Relaxed structures: Fd-3m ZnGa2O4(100) on Fd-3m ZnAl2O4(100)

1 cell of ZnGa2O4(100) on 1 of ZnAl2O4(100), with [011] along [011]; the film is strained by −3.1% and −3.1% in the plane and +3.8% along its normal. The learned potential PET-MAD placed the film on the substrate, for up to three pairs of terminations. DFT then relaxed up to 6 Å on each side of the interface, with the rest of the substrate held and the rest of the film rigid, and the same atoms of each slab alone.

The interface (18 Al, 18 Ga, 72 O and 18 Zn atoms), relaxed in r2SCAN+rVV10:
126
Lattice="5.7 0 0 0 5.7 0 0 0 51.84" pbc="T T F"
O 1.222 3.282 6.765
Al 5.586 4.091 7.345
O 4.199 5.044 7.256
Zn 2.373 2.898 8.152
Al 4.188 5.674 8.979
O 5.65 1.139 9.059
O 0.074 4.367 9.12
O 2.756 1.27 9.185
O 2.735 4.435 9.346
Al 1.321 0.015 9.405
Zn 5.686 2.701 10.187
O 4.08 0.008 11.049
O 1.575 0.033 11.193
Al 2.866 1.433 11.211
Al 2.852 4.278 11.211
O 1.579 2.838 11.319
O 4.114 2.848 11.311
Zn 5.621 0 12.225
O 2.85 1.587 13.11
O 2.85 4.113 13.11
Al 1.425 2.85 13.224
Al 4.275 2.85 13.224
O 0 1.587 13.339
O 0 4.113 13.339
Zn 2.85 0 14.232
O 1.263 2.85 15.125
O 4.437 2.85 15.125
Al 0 1.425 15.239
Al 0 4.275 15.239
O 1.263 0 15.354
O 4.437 0 15.354
Zn 2.85 2.85 16.247
O 0 1.263 17.14
O 0 4.437 17.14
Al 1.425 0 17.255
Al 4.275 0 17.255
O 2.85 1.263 17.369
O 2.85 4.437 17.369
Zn 0 2.85 18.262
O 1.587 0 19.155
O 4.113 0 19.155
Al 2.85 1.425 19.27
Al 2.85 4.275 19.27
O 1.587 2.85 19.385
O 4.113 2.85 19.385
Zn 5.699 0 20.279
O 2.85 1.585 21.173
O 2.85 4.116 21.173
Al 1.426 2.85 21.284
Al 4.274 2.85 21.289
O 0.002 1.587 21.398
O 0.002 4.114 21.398
Zn 2.841 0.001 22.297
O 1.269 2.851 23.181
O 4.431 2.851 23.196
Al 0.006 1.429 23.303
Al 0.006 4.272 23.303
O 1.267 0.001 23.435
O 4.451 0.001 23.377
Zn 2.842 2.851 24.318
O 0.023 1.307 25.214
O 0.023 4.396 25.214
Al 1.397 0.001 25.353
Ga 4.259 0.001 25.357
O 2.785 1.288 25.47
O 2.786 4.414 25.47
Zn 5.67 2.851 26.396
O 1.464 0.001 27.285
O 4.138 0.001 27.347
Ga 2.803 1.424 27.469
Ga 2.803 4.279 27.469
O 1.483 2.851 27.616
O 4.136 2.851 27.597
Zn 5.674 0.001 28.541
O 2.81 1.52 29.476
O 2.81 4.183 29.476
Ga 1.387 2.852 29.621
Ga 4.237 2.851 29.611
O 5.662 1.522 29.755
O 5.661 4.18 29.754
Zn 2.812 0.001 30.695
O 4.333 2.847 31.628
O 1.289 2.856 31.628
Ga 5.66 1.426 31.765
Ga 5.66 4.276 31.765
O 1.289 0.006 31.903
O 4.332 5.697 31.903
Zn 2.811 2.851 32.845
O 5.656 1.329 33.789
O 5.665 4.372 33.789
Ga 1.386 0.001 33.927
Ga 4.236 0 33.925
O 2.807 1.329 34.062
O 2.814 4.371 34.063
Zn 5.66 2.85 35.006
O 4.139 0.006 35.949
O 1.483 5.697 35.948
Ga 2.81 1.426 36.086
Ga 2.81 4.276 36.086
O 1.482 2.847 36.224
O 4.139 2.856 36.224
Zn 5.661 0.001 37.166
O 2.814 1.522 38.109
O 2.806 4.179 38.109
Ga 1.386 2.85 38.246
Ga 4.236 2.851 38.248
O 5.664 1.521 38.384
O 5.657 4.179 38.382
Zn 2.728 0 39.313
O 1.292 2.849 40.266
O 4.344 2.837 40.283
Ga 5.688 1.421 40.393
Ga 5.678 4.281 40.41
O 4.318 0.023 40.451
O 1.256 0.009 40.568
Zn 2.79 2.74 41.488
Ga 4.093 0.022 42.339
O 5.559 4.4 42.405
O 5.569 1.314 42.552
O 2.738 1.241 42.716
O 2.829 4.318 42.665
Ga 1.293 5.692 42.861
Zn 5.154 2.891 43.59
Ga 2.705 4.051 44.614
O 1.298 5.081 44.67
O 4.086 3.137 45.084

The strained slab of Fd-3m ZnGa2O4(100) alone (18 Ga, 36 O and 9 Zn atoms), relaxed in r2SCAN+rVV10:
63
Lattice="5.7 0 0 0 5.7 0 0 0 33.6" pbc="T T F"
O 5.358 1.283 6.724
O 3.442 4.179 7.152
Ga 4.461 5.593 7.196
Zn 5.62 2.339 8.222
Ga 2.822 4.182 8.957
O 4.193 0.026 9.142
O 1.573 5.63 9.09
O 1.496 2.759 9.263
O 4.115 2.751 9.413
Ga 2.789 1.286 9.476
Zn 0.072 5.682 10.319
O 2.804 4.149 11.238
O 2.789 1.511 11.358
Ga 1.39 2.881 11.416
Ga 4.231 2.869 11.399
O 5.673 1.534 11.528
O 5.662 4.185 11.54
Zn 2.811 5.624 12.494
O 4.333 2.85 13.423
O 1.29 2.859 13.423
Ga 5.661 1.429 13.56
Ga 5.661 4.278 13.56
O 1.289 0.008 13.698
O 4.332 0 13.698
Zn 2.811 2.854 14.64
O 5.656 1.331 15.584
O 5.665 4.374 15.584
Ga 1.386 0.004 15.722
Ga 4.236 0.003 15.721
O 2.807 1.331 15.857
O 2.814 4.374 15.859
Zn 5.66 2.852 16.802
O 1.483 0 17.744
O 4.14 0.009 17.744
Ga 2.811 1.428 17.881
Ga 2.811 4.279 17.881
O 1.482 2.85 18.019
O 4.139 2.858 18.019
Zn 5.661 0.004 18.961
O 2.815 1.524 19.905
O 2.806 4.181 19.905
Ga 1.386 2.853 20.041
Ga 4.236 2.854 20.043
O 5.665 1.524 20.179
O 5.657 4.181 20.178
Zn 2.728 0.002 21.108
O 4.344 2.84 22.078
O 1.292 2.851 22.061
O 4.319 0.026 22.246
Ga 5.688 1.424 22.188
Ga 5.678 4.284 22.205
O 1.257 0.012 22.364
Zn 2.79 2.742 23.283
Ga 4.093 0.024 24.135
O 5.559 4.403 24.201
O 5.569 1.317 24.348
O 2.738 1.244 24.512
O 2.83 4.321 24.461
Ga 1.293 5.695 24.656
Zn 5.155 2.893 25.385
Ga 2.705 4.053 26.41
O 1.299 5.083 26.466
O 4.087 3.139 26.879

The interface (18 Al, 18 Ga, 72 O and 18 Zn atoms), relaxed in r2SCAN+rVV10:
126
Lattice="5.7 0 0 0 5.7 0 0 0 51.84" pbc="T T F"
O 1.256 3.025 6.806
O 4.094 4.468 7.314
Al 5.627 3.745 7.481
Zn 2.728 3.066 7.946
O 5.605 1.133 8.983
Al 4.187 5.598 9.043
O 2.794 1.261 9.127
O 0.087 4.39 9.139
Al 1.339 0.063 9.354
O 2.712 4.457 9.371
Zn 5.699 2.673 10.19
O 4.083 0.008 11.047
O 1.557 0.072 11.158
Al 2.865 1.448 11.172
Al 2.824 4.29 11.209
O 1.567 2.847 11.317
O 4.112 2.855 11.298
Zn 5.629 0.003 12.218
O 2.85 1.587 13.099
O 2.85 4.113 13.099
Al 1.425 2.85 13.213
Al 4.275 2.85 13.213
O 0 1.587 13.328
O 0 4.113 13.328
Zn 2.85 0 14.221
O 1.263 2.85 15.114
O 4.437 2.85 15.114
Al 0 1.425 15.228
Al 0 4.275 15.228
O 1.263 0 15.343
O 4.437 0 15.343
Zn 2.85 2.85 16.236
O 0 1.263 17.129
O 0 4.437 17.129
Al 1.425 0 17.244
Al 4.275 0 17.244
O 2.85 1.263 17.358
O 2.85 4.437 17.358
Zn 0 2.85 18.251
O 1.587 0 19.145
O 4.113 0 19.145
Al 2.85 1.425 19.259
Al 2.85 4.275 19.259
O 1.587 2.85 19.373
O 4.113 2.85 19.373
Zn 5.699 0 20.269
O 2.85 1.585 21.162
O 2.85 4.116 21.161
Al 1.426 2.85 21.273
Al 4.274 2.85 21.278
O 0.002 1.587 21.387
O 0.002 4.113 21.387
Zn 2.841 0 22.285
O 1.269 2.851 23.17
O 4.431 2.851 23.184
Al 0.007 1.429 23.292
Al 0.006 4.272 23.292
O 1.267 0.001 23.424
O 4.451 0.001 23.366
Zn 2.842 2.851 24.307
O 0.023 1.306 25.203
O 0.023 4.396 25.203
Al 1.398 0.001 25.342
Ga 4.259 0.001 25.346
O 2.786 1.288 25.458
O 2.786 4.414 25.458
Zn 5.67 2.851 26.384
O 1.464 0.001 27.274
O 4.138 0.001 27.336
Ga 2.803 1.423 27.458
Ga 2.804 4.279 27.458
O 1.483 2.851 27.605
O 4.136 2.851 27.585
Zn 5.674 0.001 28.529
O 2.81 1.519 29.465
O 2.81 4.183 29.464
Ga 1.387 2.852 29.61
Ga 4.237 2.851 29.6
O 5.662 1.522 29.743
O 5.661 4.181 29.743
Zn 2.811 0.001 30.683
O 4.332 2.847 31.616
O 1.289 2.856 31.617
Ga 5.66 1.426 31.753
Ga 5.66 4.276 31.753
O 1.288 0.006 31.892
O 4.332 5.697 31.892
Zn 2.811 2.851 32.834
O 5.656 1.328 33.777
O 5.664 4.372 33.777
Ga 1.385 0.001 33.916
Ga 4.236 0 33.914
O 2.807 1.328 34.05
O 2.814 4.371 34.052
Zn 5.659 2.85 34.995
O 4.139 0.006 35.937
O 1.482 5.697 35.937
Ga 2.81 1.426 36.074
Ga 2.81 4.276 36.074
O 1.482 2.847 36.212
O 4.138 2.856 36.213
Zn 5.661 0.001 37.154
O 2.814 1.522 38.098
O 2.806 4.178 38.098
Ga 1.386 2.85 38.235
Ga 4.235 2.851 38.236
O 5.664 1.521 38.373
O 5.657 4.178 38.371
Zn 2.882 0.001 39.303
O 1.282 2.836 40.26
O 4.33 2.851 40.26
Ga 5.625 1.432 40.392
Ga 5.666 4.293 40.379
O 1.309 0.066 40.457
O 4.356 0.012 40.559
Zn 2.814 2.698 41.467
O 0.089 4.394 42.317
Ga 1.495 0.068 42.37
O 0.011 1.296 42.624
O 2.748 4.324 42.602
O 2.925 1.22 42.773
Ga 4.321 5.585 42.773
Zn 0.106 3.006 43.739
Ga 2.879 3.676 44.432
O 4.468 4.436 44.502
O 1.457 2.955 45.043

The strained slab of Fd-3m ZnGa2O4(100) alone (18 Ga, 36 O and 9 Zn atoms), relaxed in r2SCAN+rVV10:
63
Lattice="5.7 0 0 0 5.7 0 0 0 33.6" pbc="T T F"
O 5.575 1.355 6.766
O 4.09 4.045 7.298
Ga 4.855 5.632 7.371
Zn 5.503 2.722 8.053
Ga 2.927 4.193 9.03
O 1.59 5.587 9.023
O 4.184 0.064 9.195
O 1.509 2.805 9.191
Ga 2.74 1.317 9.431
O 4.115 2.722 9.48
Zn 0.11 0.001 10.329
O 2.802 4.156 11.238
O 2.746 1.505 11.339
Ga 4.219 2.845 11.416
Ga 1.377 2.89 11.398
O 5.674 1.53 11.54
O 5.657 4.185 11.535
Zn 2.81 5.635 12.491
O 4.333 2.85 13.422
O 1.29 2.859 13.422
Ga 5.661 1.429 13.559
Ga 5.661 4.279 13.559
O 1.289 0.009 13.698
O 4.332 0 13.697
Zn 2.812 2.854 14.639
O 5.656 1.331 15.583
O 5.665 4.375 15.583
Ga 1.386 0.004 15.721
Ga 4.236 0.003 15.72
O 2.808 1.331 15.856
O 2.815 4.374 15.858
Zn 5.66 2.853 16.801
O 1.483 0 17.743
O 4.14 0.009 17.743
Ga 2.811 1.429 17.88
Ga 2.811 4.279 17.88
O 1.482 2.85 18.018
O 4.139 2.859 18.018
Zn 5.662 0.004 18.96
O 2.815 1.525 19.904
O 2.806 4.181 19.904
Ga 1.386 2.853 20.04
Ga 4.236 2.854 20.042
O 5.665 1.524 20.178
O 5.657 4.181 20.177
Zn 2.882 0.004 21.108
O 1.282 2.839 22.066
O 4.33 2.854 22.065
Ga 5.626 1.435 22.198
Ga 5.667 4.296 22.184
O 1.31 0.069 22.263
O 4.357 0.015 22.365
Zn 2.815 2.701 23.273
O 0.09 4.397 24.123
Ga 1.496 0.071 24.175
O 0.012 1.299 24.43
O 2.749 4.327 24.408
O 2.926 1.223 24.579
Ga 4.322 5.588 24.579
Zn 0.107 3.009 25.544
Ga 2.88 3.679 26.238
O 4.469 4.439 26.308
O 1.458 2.958 26.849

The interface (18 Al, 18 Ga, 72 O and 18 Zn atoms), relaxed in r2SCAN+rVV10:
126
Lattice="5.7 0 0 0 5.7 0 0 0 51.84" pbc="T T F"
O 1.222 3.282 6.758
O 4.199 5.044 7.25
Al 5.586 4.091 7.339
Zn 2.373 2.898 8.145
Al 4.188 5.674 8.972
O 5.65 1.139 9.052
O 0.074 4.367 9.113
O 2.756 1.27 9.178
O 2.735 4.435 9.339
Al 1.321 0.015 9.399
Zn 5.686 2.701 10.18
O 4.08 0.008 11.042
O 1.575 0.033 11.186
Al 2.866 1.433 11.204
Al 2.852 4.278 11.204
O 1.579 2.838 11.312
O 4.114 2.848 11.304
Zn 5.621 0 12.218
O 2.85 1.587 13.103
O 2.85 4.113 13.103
Al 1.425 2.85 13.217
Al 4.275 2.85 13.217
O 0 1.587 13.332
O 0 4.113 13.332
Zn 2.85 0 14.225
O 1.263 2.85 15.118
O 4.437 2.85 15.118
Al 0 1.425 15.233
Al 0 4.275 15.233
O 1.263 0 15.347
O 4.437 0 15.347
Zn 2.85 2.85 16.24
O 0 1.263 17.134
O 0 4.437 17.134
Al 1.425 0 17.248
Al 4.275 0 17.248
O 2.85 1.263 17.363
O 2.85 4.437 17.363
Zn 0 2.85 18.256
O 1.587 0 19.149
O 4.113 0 19.149
Al 2.85 1.425 19.263
Al 2.85 4.275 19.263
O 1.587 2.85 19.378
O 4.113 2.85 19.378
Zn 5.697 0 20.272
O 2.85 1.583 21.168
O 2.85 4.117 21.168
Al 1.43 2.85 21.275
Al 4.272 2.85 21.282
O 0.006 1.593 21.383
O 0.006 4.108 21.382
Zn 2.854 0 22.31
O 1.265 2.85 23.172
O 4.431 2.85 23.206
O 4.49 0.001 23.318
Al 0.003 1.411 23.273
Al 0.003 4.29 23.273
O 1.279 0 23.463
Zn 2.83 2.851 24.327
O 0.056 1.341 25.213
O 0.057 4.36 25.212
Al 1.401 0.001 25.395
Zn 4.218 0.001 25.382
O 2.708 1.317 25.533
O 2.708 4.384 25.533
Ga 0.006 2.851 26.208
O 4.208 2.851 27.393
O 1.432 0.001 27.47
Ga 2.796 1.436 27.465
O 1.398 2.851 27.48
Ga 2.796 4.266 27.465
O 4.102 0.001 27.631
Zn 5.616 2.851 28.819
O 2.739 1.343 29.486
O 2.74 4.36 29.486
Ga 1.331 0.001 29.583
Ga 4.162 0.002 29.614
O 5.606 1.289 29.824
O 5.604 4.413 29.824
Zn 2.749 2.851 30.74
O 4.275 0.006 31.671
O 1.232 5.697 31.671
Ga 5.604 1.426 31.808
Ga 5.604 4.276 31.808
O 1.233 2.847 31.946
O 4.276 2.856 31.946
Zn 2.753 0.001 32.888
O 5.6 1.522 33.832
O 5.609 4.179 33.832
Ga 1.329 2.85 33.968
Ga 4.179 2.851 33.97
O 2.75 1.521 34.106
O 2.757 4.179 34.105
Zn 5.605 0 35.049
O 4.082 2.847 35.991
O 1.425 2.856 35.992
Ga 2.754 1.426 36.129
Ga 2.754 4.276 36.129
O 1.426 0.006 36.267
O 4.083 5.697 36.267
Zn 5.604 2.851 37.209
O 2.759 1.329 38.152
O 2.75 4.372 38.153
Ga 1.329 0.001 38.291
Ga 4.179 0 38.289
O 5.608 1.329 38.425
O 5.6 4.371 38.427
Zn 2.683 2.851 39.357
O 1.235 0.001 40.314
O 4.283 5.687 40.314
Ga 5.598 1.443 40.433
Ga 5.639 4.282 40.447
O 4.255 2.916 40.511
O 1.208 2.862 40.614
Zn 2.75 5.548 41.521
O 5.475 1.544 42.372
Ga 4.069 2.918 42.424
O 2.816 1.474 42.657
O 5.553 4.146 42.679
Ga 1.243 2.736 42.827
O 2.639 4.07 42.828
Zn 5.458 0.157 43.793
Ga 2.685 0.827 44.487
O 1.096 1.586 44.557
O 4.107 0.106 45.097
